Relaxed surfaces of Cu9Mg8Be4 (P1)

Miller indices refer to the conventional cell with roughly a = 4.9 Å, b = 4.9 Å, c = 14.0 Å, alpha = 93.4°, beta = 83.3°, gamma = 120.0°. A slab's termination, or an adsorbate's site, needn't be the most stable one. Unless it was free, the lattice is the bulk crystal's, which may come from another functional.

A (001) slab (4 Be, 9 Cu and 8 Mg atoms), relaxed in r2SCAN with the first 9 atoms held:
21
Lattice="4.9724 0 0 2.4705 4.3123 0 0 0 25.9269" pbc="T T F"
Mg 4.172 1.457 5.846
Mg 1.683 2.895 5.805
Mg 1.693 0.021 6.721
Cu 4.179 0.015 8.191
Cu 2.924 2.18 8.191
Cu 5.418 2.18 8.19
Mg 1.69 0.024 9.565
Be 1.681 2.893 10.074
Mg 4.177 1.454 10.523
Cu 1.693 1.453 11.936
Cu 2.93 3.613 11.935
Cu 5.411 3.613 11.936
Mg 4.183 1.456 13.364
Be 1.698 0.015 13.8
Mg 1.693 2.892 14.29
Cu 0.463 0.732 15.682
Cu 2.939 0.732 15.661
Cu 4.179 2.897 15.681
Mg 1.694 2.891 17.245
Be 1.721 0.025 17.391
Be 4.168 1.445 17.368

A (001) slab with Cl added as an adsorbate (12 Be, 1 Cl, 27 Cu and 24 Mg atoms), relaxed in r2SCAN with the first 27 atoms held:
64
Lattice="7.4429 4.3123 0 -0.0313 8.6246 0 0 0 25.9269" pbc="T T F"
Mg 1.683 2.895 5.805
Mg 1.67 5.77 5.846
Mg 6.642 5.77 5.846
Mg 4.153 7.208 5.805
Mg 4.141 10.082 5.846
Mg 6.624 11.52 5.805
Mg 4.163 4.333 6.721
Mg 1.661 8.645 6.721
Mg 6.634 8.645 6.721
Cu 0.446 2.18 8.19
Cu 2.924 2.18 8.191
Cu 1.677 4.327 8.191
Cu 6.649 4.327 8.191
Cu 0.422 6.493 8.191
Cu 2.916 6.492 8.19
Cu 5.394 6.493 8.191
Cu 4.148 8.64 8.191
Cu 5.387 10.805 8.19
Mg 4.161 4.337 9.565
Mg 1.659 8.649 9.565
Mg 6.632 8.649 9.565
Be 1.681 2.893 10.074
Be 4.151 7.206 10.074
Be 6.622 11.518 10.074
Mg 1.675 5.767 10.523
Mg 6.647 5.767 10.523
Mg 4.146 10.079 10.523
Cu 1.695 1.451 11.926
Cu 0.438 3.618 11.924
Cu 2.93 3.617 11.913
Cu 5.407 3.62 11.928
Cu 4.169 5.769 11.936
Cu 0.425 7.928 11.913
Cu 2.913 7.933 11.928
Cu 5.396 7.925 11.911
Cu 6.635 10.08 11.925
Mg 1.703 5.783 13.347
Mg 4.176 10.099 13.346
Mg 6.67 5.788 13.36
Be 4.123 4.317 13.807
Be 1.624 8.615 13.787
Be 6.61 8.625 13.775
Mg 1.69 2.903 14.251
Mg 4.158 7.211 14.291
Mg 6.637 11.517 14.265
Cu 2.897 9.356 15.517
Cu 0.441 5.044 15.613
Cu 5.39 5.061 15.553
Cu 2.885 5.011 15.733
Cu 1.624 7.202 15.693
Cu 6.698 7.236 15.729
Cu 5.436 9.391 15.69
Cu 0.449 0.736 15.752
Cu 4.183 2.89 15.751
Mg 1.749 2.811 17.137
Mg 6.596 11.602 17.165
Be 6.459 5.772 17.349
Mg 4.165 7.203 17.25
Be 4.045 9.884 17.325
Be 4.268 4.491 17.374
Be 1.708 5.841 17.441
Be 1.887 8.639 17.35
Be 6.546 8.641 17.47
Cl 0.291 5.297 18.949

A (001) slab with Cl added as an adsorbate (12 Be, 1 Cl, 27 Cu and 24 Mg atoms), relaxed in r2SCAN with the first 27 atoms held:
64
Lattice="7.4429 4.3123 0 -0.0313 8.6246 0 0 0 25.9269" pbc="T T F"
Mg 1.683 2.895 5.805
Mg 1.67 5.77 5.846
Mg 6.642 5.77 5.846
Mg 4.153 7.208 5.805
Mg 4.141 10.082 5.846
Mg 6.624 11.52 5.805
Mg 4.163 4.333 6.721
Mg 1.661 8.645 6.721
Mg 6.634 8.645 6.721
Cu 0.446 2.18 8.19
Cu 2.924 2.18 8.191
Cu 1.677 4.327 8.191
Cu 6.649 4.327 8.191
Cu 0.422 6.493 8.191
Cu 2.916 6.492 8.19
Cu 5.394 6.493 8.191
Cu 4.148 8.64 8.191
Cu 5.387 10.805 8.19
Mg 4.161 4.337 9.565
Mg 1.659 8.649 9.565
Mg 6.632 8.649 9.565
Be 1.681 2.893 10.074
Be 4.151 7.206 10.074
Be 6.622 11.518 10.074
Mg 1.675 5.767 10.523
Mg 6.647 5.767 10.523
Mg 4.146 10.079 10.523
Cu 1.687 1.46 11.916
Cu 0.44 3.61 11.916
Cu 2.933 3.618 11.927
Cu 5.406 3.617 11.932
Cu 4.161 5.764 11.933
Cu 0.424 7.922 11.93
Cu 2.9 7.917 11.919
Cu 5.393 7.928 11.93
Cu 6.619 10.078 11.919
Mg 1.673 5.716 13.337
Mg 4.097 10.108 13.336
Mg 6.64 5.767 13.367
Be 6.688 8.621 13.758
Be 1.67 8.7 13.758
Be 4.184 4.343 13.854
Mg 1.671 2.887 14.313
Mg 4.15 7.194 14.268
Mg 6.612 11.522 14.267
Cu 1.639 7.208 15.474
Cu 5.376 9.338 15.473
Cu 0.465 0.741 15.71
Cu 4.169 2.893 15.723
Cu 0.44 5.021 15.723
Cu 2.917 5.051 15.725
Cu 6.65 7.22 15.711
Cu 2.881 9.384 15.722
Cu 5.441 5.071 15.759
Mg 4.156 7.196 17.213
Mg 6.617 11.527 17.212
Mg 1.714 2.912 17.261
Be 1.66 5.992 17.335
Be 1.736 8.353 17.315
Be 6.416 8.853 17.315
Be 4.331 9.962 17.334
Be 4.208 4.353 17.395
Be 6.69 5.795 17.501
Cl 0.221 2.043 19.159

A (001) slab with Cl added as an adsorbate (12 Be, 1 Cl, 27 Cu and 24 Mg atoms), relaxed in r2SCAN with the first 36 atoms held:
64
Lattice="7.4429 4.3123 0 -0.0313 8.6246 0 0 0 25.9269" pbc="T T F"
Be 4.201 4.341 6.022
Be 1.657 5.755 6.046
Be 6.629 5.755 6.046
Be 1.699 8.654 6.022
Be 6.671 8.654 6.022
Be 4.127 10.067 6.046
Mg 1.694 2.892 6.177
Mg 4.165 7.205 6.177
Mg 6.635 11.517 6.177
Cu 0.463 0.733 7.725
Cu 4.18 2.897 7.73
Cu 2.934 5.045 7.725
Cu 1.678 7.209 7.73
Cu 6.65 7.209 7.73
Cu 5.404 9.358 7.725
Cu 0.437 5.045 7.759
Cu 5.41 5.045 7.759
Cu 2.908 9.357 7.759
Mg 1.697 2.891 9.134
Mg 4.167 7.204 9.134
Mg 6.638 11.516 9.134
Be 4.166 4.327 9.608
Be 1.664 8.639 9.608
Be 6.636 8.639 9.608
Mg 1.693 5.766 10.052
Mg 6.665 5.766 10.052
Mg 4.163 10.079 10.052
Cu 1.693 1.451 11.5
Cu 0.441 3.609 11.489
Cu 2.935 3.612 11.494
Cu 5.413 3.609 11.489
Cu 4.164 5.763 11.5
Cu 0.433 7.924 11.494
Cu 2.912 7.922 11.489
Cu 5.405 7.924 11.494
Cu 6.634 10.075 11.5
Mg 1.68 5.748 12.888
Mg 6.653 5.766 12.914
Mg 4.135 10.088 12.888
Be 4.173 7.187 13.345
Be 6.621 11.536 13.345
Be 1.674 2.883 13.364
Mg 4.166 4.325 13.843
Mg 1.662 8.643 13.803
Mg 6.641 8.632 13.803
Cu 0.424 6.48 15.175
Cu 2.916 6.475 15.18
Cu 4.146 8.635 15.176
Cu 5.38 10.799 15.18
Cu 0.442 2.169 15.309
Cu 2.908 2.163 15.259
Cu 1.663 4.31 15.259
Cu 6.659 4.325 15.265
Cu 5.404 6.489 15.265
Mg 1.665 8.616 16.609
Mg 6.618 8.65 16.609
Mg 4.148 4.316 16.696
Mg 1.663 5.784 17.533
Mg 4.157 10.057 17.533
Mg 4.111 7.213 17.573
Mg 6.615 11.469 17.573
Mg 1.694 2.894 17.736
Mg 6.608 5.741 17.654
Cl 0.381 2.13 19.6

A (001) slab with OH added as an adsorbate (12 Be, 27 Cu, 1 H, 24 Mg and 1 O atoms), relaxed in r2SCAN with the first 27 atoms held:
65
Lattice="7.4429 4.3123 0 -0.0313 8.6246 0 0 0 25.9269" pbc="T T F"
Mg 1.683 2.895 5.805
Mg 1.67 5.77 5.846
Mg 6.642 5.77 5.846
Mg 4.153 7.208 5.805
Mg 4.141 10.082 5.846
Mg 6.624 11.52 5.805
Mg 4.163 4.333 6.721
Mg 1.661 8.645 6.721
Mg 6.634 8.645 6.721
Cu 0.446 2.18 8.19
Cu 2.924 2.18 8.191
Cu 1.677 4.327 8.191
Cu 6.649 4.327 8.191
Cu 0.422 6.493 8.191
Cu 2.916 6.492 8.19
Cu 5.394 6.493 8.191
Cu 4.148 8.64 8.191
Cu 5.387 10.805 8.19
Mg 4.161 4.337 9.565
Mg 1.659 8.649 9.565
Mg 6.632 8.649 9.565
Be 1.681 2.893 10.074
Be 4.151 7.206 10.074
Be 6.622 11.518 10.074
Mg 1.675 5.767 10.523
Mg 6.647 5.767 10.523
Mg 4.146 10.079 10.523
Cu 1.695 1.453 11.923
Cu 0.44 3.618 11.928
Cu 2.933 3.617 11.914
Cu 5.409 3.616 11.929
Cu 4.172 5.768 11.94
Cu 0.425 7.927 11.915
Cu 2.913 7.932 11.924
Cu 5.397 7.923 11.907
Cu 6.636 10.079 11.925
Mg 1.725 5.785 13.333
Mg 4.177 10.098 13.339
Mg 6.666 5.787 13.367
Be 4.126 4.321 13.818
Be 1.628 8.618 13.777
Be 6.591 8.603 13.762
Mg 1.698 2.892 14.249
Mg 4.159 7.212 14.292
Mg 6.639 11.517 14.273
Cu 0.451 5.02 15.498
Cu 2.905 9.342 15.511
Cu 5.374 5.087 15.57
Cu 0.45 0.725 15.731
Cu 4.193 2.885 15.729
Cu 1.635 7.192 15.686
Cu 5.436 9.378 15.684
Cu 2.877 5.006 15.804
Cu 6.703 7.234 15.801
Mg 1.767 2.775 17.129
Mg 4.176 7.192 17.246
Mg 6.6 11.598 17.186
Be 1.872 8.652 17.349
Be 4.037 9.902 17.325
Be 4.319 4.417 17.401
Be 6.5 5.688 17.377
Be 1.526 5.821 17.423
Be 6.652 8.79 17.453
O 0.183 5.477 18.347
H 0.204 5.45 19.31

A (001) slab with OH added as an adsorbate (12 Be, 27 Cu, 1 H, 24 Mg and 1 O atoms), relaxed in r2SCAN with the first 27 atoms held:
65
Lattice="7.4429 4.3123 0 -0.0313 8.6246 0 0 0 25.9269" pbc="T T F"
Mg 1.683 2.895 5.805
Mg 1.67 5.77 5.846
Mg 6.642 5.77 5.846
Mg 4.153 7.208 5.805
Mg 4.141 10.082 5.846
Mg 6.624 11.52 5.805
Mg 4.163 4.333 6.721
Mg 1.661 8.645 6.721
Mg 6.634 8.645 6.721
Cu 0.446 2.18 8.19
Cu 2.924 2.18 8.191
Cu 1.677 4.327 8.191
Cu 6.649 4.327 8.191
Cu 0.422 6.493 8.191
Cu 2.916 6.492 8.19
Cu 5.394 6.493 8.191
Cu 4.148 8.64 8.191
Cu 5.387 10.805 8.19
Mg 4.161 4.337 9.565
Mg 1.659 8.649 9.565
Mg 6.632 8.649 9.565
Be 1.681 2.893 10.074
Be 4.151 7.206 10.074
Be 6.622 11.518 10.074
Mg 1.675 5.767 10.523
Mg 6.647 5.767 10.523
Mg 4.146 10.079 10.523
Cu 1.688 1.461 11.921
Cu 0.441 3.608 11.919
Cu 2.931 3.618 11.926
Cu 5.407 3.617 11.934
Cu 4.16 5.763 11.937
Cu 0.424 7.925 11.926
Cu 2.901 7.917 11.915
Cu 5.393 7.927 11.934
Cu 6.619 10.078 11.916
Mg 1.668 5.718 13.325
Mg 4.093 10.117 13.333
Mg 6.637 5.759 13.369
Be 6.695 8.63 13.75
Be 1.674 8.69 13.759
Be 4.202 4.332 13.855
Mg 1.672 2.882 14.328
Mg 4.144 7.198 14.27
Mg 6.615 11.523 14.265
Cu 1.635 7.192 15.48
Cu 5.376 9.346 15.452
Cu 0.465 0.721 15.697
Cu 0.442 5.015 15.73
Cu 2.926 5.053 15.652
Cu 6.635 7.222 15.668
Cu 2.882 9.388 15.712
Cu 4.192 2.898 15.757
Cu 5.457 5.074 15.842
Mg 4.179 7.193 17.225
Mg 6.634 11.521 17.202
Mg 1.727 2.893 17.308
Be 1.737 5.943 17.344
Be 1.784 8.327 17.307
Be 6.381 8.87 17.3
Be 4.317 9.925 17.342
Be 4.072 4.395 17.407
Be 6.805 5.88 17.516
O 0.343 2.083 18.598
H 0.037 2.465 19.423
